Relaxed surfaces of TlSc2Cu3S5 (Cmcm)

Miller indices refer to the conventional cell with roughly a = 3.8 Å, b = 13.4 Å, c = 15.6 Å. A slab's termination, or an adsorbate's site, needn't be the most stable one. Unless it was free, the lattice is the bulk crystal's, which may come from another functional.

A (001) slab (6 Cu, 10 S, 4 Sc and 2 Tl atoms), relaxed in r2SCAN with the first 7 atoms held:
22
Lattice="3.7843 0 0 1.8921 6.8165 0 0 0 28.4778" pbc="T T F"
Cu 3.784 1.968 13.165
S 1.892 3.287 13.165
Tl 3.784 5.867 13.165
S 3.784 0.889 15.313
Sc 1.892 2.623 15.618
S 3.784 4.45 16.01
Cu 1.892 5.688 16.465
S 1.892 5.856 7.493
Sc 3.784 4.25 7.992
S 1.892 2.405 8.071
Cu 3.784 1.146 8.38
Cu 1.892 5.755 9.809
S 3.784 4.47 10.414
Sc 1.892 2.588 10.708
S 3.784 0.9 11.016
Cu 3.784 1.167 17.689
S 1.892 2.37 18.21
Sc 3.784 4.228 18.61
S 1.892 5.972 18.836
Cu 1.892 4.647 20.707
Tl 1.892 1.255 21.002
S 3.784 3.654 21.167

A (130) slab (24 Cu, 40 S, 16 Sc and 8 Tl atoms), relaxed in r2SCAN:
88
Lattice="8.8705 0 0 0 15.7261 0 0 0 26.1424" pbc="T T F"
Tl 3.533 11.795 7.776
S 6.698 11.795 8.014
S 0.829 9.661 8.083
S 0.829 13.929 8.083
Cu 0.096 11.795 8.224
S 7.325 1.013 8.496
S 7.325 6.85 8.496
Sc 7.241 9.392 8.67
Sc 7.241 14.197 8.67
Cu 0.606 0.432 8.762
Cu 0.606 7.431 8.762
S 4.631 8.925 8.774
S 4.631 14.664 8.774
S 5.28 3.932 9.111
Sc 4.867 1.448 9.177
S 2.323 1.794 9.231
Tl 8.503 3.932 9.246
S 2.323 6.069 9.231
Sc 4.867 6.415 9.177
Cu 2.482 8.948 9.449
Cu 2.482 14.641 9.449
Cu 3.079 3.932 9.891
Cu 6.522 11.795 10.336
Cu 7.286 0.688 10.764
Cu 7.286 7.175 10.764
Tl 1.075 11.795 10.907
S 4.282 11.795 10.951
S 7.325 9.67 11.133
S 7.325 13.92 11.133
Sc 4.77 9.355 11.37
Sc 4.77 14.234 11.37
S 5.078 1.076 11.602
S 5.078 6.787 11.602
S 2.208 8.935 11.718
S 2.208 14.655 11.718
Sc 2.377 1.515 11.781
Sc 2.377 6.348 11.781
S 8.74 1.815 12.165
S 2.943 3.932 12.221
S 8.74 6.048 12.165
Tl 6.126 3.932 12.257
Cu 0.04 8.439 12.305
Cu 0.04 15.15 12.305
Cu 0.733 3.932 12.885
Cu 4.085 11.795 13.257
Cu 4.777 0.576 13.837
Cu 4.777 7.287 13.837
S 1.874 11.795 13.922
Tl 7.561 11.795 13.886
S 4.948 9.678 13.977
S 4.948 13.911 13.977
S 2.609 1.071 14.425
S 2.609 6.792 14.425
Sc 2.44 9.378 14.361
Sc 2.44 14.211 14.361
S 8.61 8.939 14.54
S 8.61 14.65 14.54
Sc 0.047 1.492 14.772
Sc 0.047 6.371 14.772
S 6.363 1.807 15.01
S 6.363 6.056 15.01
S 0.535 3.932 15.191
Tl 3.742 3.932 15.236
Cu 6.402 8.551 15.378
Cu 6.402 15.038 15.378
Cu 7.165 3.932 15.807
Cu 1.738 11.795 16.251
Cu 2.335 1.085 16.693
Cu 2.335 6.778 16.693
S 2.494 9.657 16.911
Tl 5.185 11.795 16.896
S 2.494 13.932 16.911
Sc 8.82 9.311 16.966
S 8.407 11.795 17.031
Sc 8.82 14.278 16.966
S 0.186 1.062 17.368
S 0.186 6.801 17.368
Cu 4.211 8.295 17.38
Cu 4.211 15.295 17.38
Sc 6.447 1.529 17.472
Sc 6.447 6.334 17.472
S 6.363 8.876 17.646
S 6.363 14.713 17.646
Cu 4.721 3.932 17.918
S 3.988 1.797 18.06
S 6.989 3.932 18.128
S 3.988 6.066 18.06
Tl 1.284 3.932 18.367

A (001) slab (12 Cu, 20 S, 8 Sc and 4 Tl atoms), relaxed in r2SCAN:
44
Lattice="3.7843 0 0 0 13.6331 0 0 0 30.6261" pbc="T T F"
S 1.892 3.194 7.328
Tl 0 5.525 7.498
Cu 0 2.188 7.789
S 1.892 7.769 9.639
S 0 0.883 9.66
Sc 1.892 2.598 9.866
Sc 0 9.394 10.156
S 1.892 11.21 10.188
S 0 4.493 10.302
Cu 1.892 5.719 10.704
Cu 0 12.45 10.677
Cu 0 1.175 11.984
Cu 1.892 7.911 11.999
S 1.892 2.418 12.486
S 0 9.167 12.567
Sc 1.892 11.057 12.84
Sc 0 4.214 12.877
S 0 12.762 13.093
S 1.892 5.947 13.214
Tl 1.892 0.95 15.243
S 1.892 10.384 15.272
Cu 0 11.709 15.261
S 0 3.567 15.354
Cu 1.892 4.892 15.366
Tl 0 7.767 15.383
S 0 12.764 17.412
S 1.892 5.946 17.533
Sc 1.892 11.031 17.75
Sc 0 4.241 17.786
S 1.892 2.351 18.059
S 0 9.235 18.14
Cu 0 1.095 18.627
Cu 1.892 7.992 18.642
Cu 1.892 5.633 19.949
Cu 0 12.535 19.922
S 1.892 11.309 20.324
S 0 4.394 20.438
Sc 1.892 2.577 20.47
Sc 0 9.415 20.761
S 0 0.952 20.988
S 1.892 7.699 20.966
Cu 1.892 9.005 22.837
Tl 1.892 12.342 23.128
S 0 10.011 23.299

A (010) slab (12 Cu, 20 S, 8 Sc and 4 Tl atoms), relaxed in r2SCAN:
44
Lattice="3.7843 0 0 0 15.7261 0 0 0 26.7552" pbc="T T F"
S 0 9.813 7.471
S 0 13.776 7.471
Tl 1.892 3.932 7.691
Cu 0 0.192 8.094
Cu 0 7.671 8.094
Cu 0 11.795 8.65
S 1.892 1.113 8.825
S 1.892 6.75 8.825
Sc 1.892 9.495 9.137
Sc 1.892 14.094 9.137
S 0 3.932 10.036
S 1.892 11.795 10.038
Sc 0 1.443 10.76
Sc 0 6.421 10.76
S 0 8.934 11.039
S 0 14.655 11.039
Cu 1.892 3.932 11.4
Cu 1.892 8.493 12.255
Cu 1.892 15.096 12.255
S 1.892 1.792 12.456
S 1.892 6.071 12.456
Tl 0 11.795 12.466
Tl 0 3.932 14.29
S 1.892 9.655 14.299
S 1.892 13.934 14.299
Cu 1.892 0.63 14.5
Cu 1.892 7.233 14.5
Cu 1.892 11.795 15.356
S 0 1.071 15.716
S 0 6.792 15.716
Sc 0 9.306 15.995
Sc 0 14.284 15.995
S 1.892 3.932 16.717
S 0 11.795 16.72
Sc 1.892 1.632 17.618
Sc 1.892 6.231 17.618
S 1.892 8.976 17.93
S 1.892 14.613 17.93
Cu 0 3.932 18.105
Cu 0 8.055 18.661
Cu 0 15.535 18.661
Tl 1.892 11.795 19.064
S 0 1.95 19.284
S 0 5.913 19.284

A (041) slab (24 Cu, 40 S, 16 Sc and 8 Tl atoms), relaxed in r2SCAN:
88
Lattice="3.7843 0 0 1.8921 32.1824 0 0 0 29.6165" pbc="T T F"
S 1.892 15.253 7.83
Cu 1.892 17.489 7.93
S 3.784 18.509 8.519
S 1.892 11.347 8.647
S 1.892 26.194 8.809
S 1.892 21.589 9.05
Cu 1.892 13.544 9.376
Sc 3.784 15.947 9.378
Cu 1.892 9.377 9.693
Sc 1.892 23.948 9.706
Tl 1.892 29.024 9.66
Tl 3.784 5.616 10.05
Cu 3.784 26.224 10.093
Sc 1.892 19.244 10.232
Sc 3.784 11.395 10.335
Cu 3.784 21.711 10.337
S 3.784 8.579 10.571
S 3.784 13.823 10.733
S 3.784 31.834 10.992
S 1.892 16.844 11.149
Cu 1.892 1.894 11.167
S 3.784 23.971 11.259
S 3.784 2.95 11.68
S 3.784 19.914 11.912
S 3.784 27.861 11.895
Cu 3.784 17.514 12.243
S 1.892 6.02 12.345
S 1.892 11.167 12.313
Sc 1.892 8.647 12.532
Sc 3.784 0.35 12.608
Cu 3.784 30.149 12.583
Cu 3.784 25.7 12.754
Tl 1.892 14.303 13.069
Tl 1.892 22.185 13.29
Sc 1.892 3.735 13.522
Cu 3.784 10.984 13.593
Cu 3.784 6.287 13.692
Sc 1.892 27.918 13.72
S 1.892 30.412 13.896
S 1.892 25.384 14.047
Cu 3.784 19.207 14.166
S 1.892 1.288 14.282
S 3.784 8.617 14.256
S 3.784 16.789 14.499
S 3.784 4.356 15.117
S 1.892 19.856 15.335
S 3.784 12.527 15.36
Cu 3.784 1.938 15.45
S 3.784 27.943 15.569
S 3.784 22.915 15.721
Cu 3.784 14.858 15.925
Sc 3.784 25.409 15.897
Cu 3.784 10.16 16.024
Sc 1.892 17.409 16.094
Tl 3.784 31.142 16.326
Tl 1.892 6.842 16.548
Cu 1.892 27.627 16.863
Sc 3.784 20.795 17.009
Cu 1.892 23.178 17.033
Sc 1.892 12.498 17.085
S 1.892 9.977 17.303
S 1.892 15.124 17.272
Cu 3.784 3.63 17.373
S 3.784 1.23 17.705
S 1.892 25.466 17.721
S 3.784 18.195 17.937
Cu 1.892 19.25 18.45
S 1.892 29.356 18.358
S 1.892 4.3 18.467
S 1.892 21.493 18.624
S 3.784 7.321 18.883
S 3.784 12.566 19.045
Sc 3.784 9.749 19.282
Cu 1.892 31.616 19.279
Sc 1.892 1.901 19.384
Cu 1.892 27.103 19.523
Tl 3.784 15.529 19.566
Cu 1.892 11.767 19.924
Sc 3.784 29.379 19.91
Tl 3.784 24.303 19.956
Sc 3.784 5.198 20.238
Cu 1.892 7.601 20.24
S 3.784 31.738 20.566
S 3.784 27.133 20.807
S 1.892 9.797 20.969
S 3.784 2.636 21.098
Cu 1.892 3.655 21.686
S 1.892 5.892 21.786
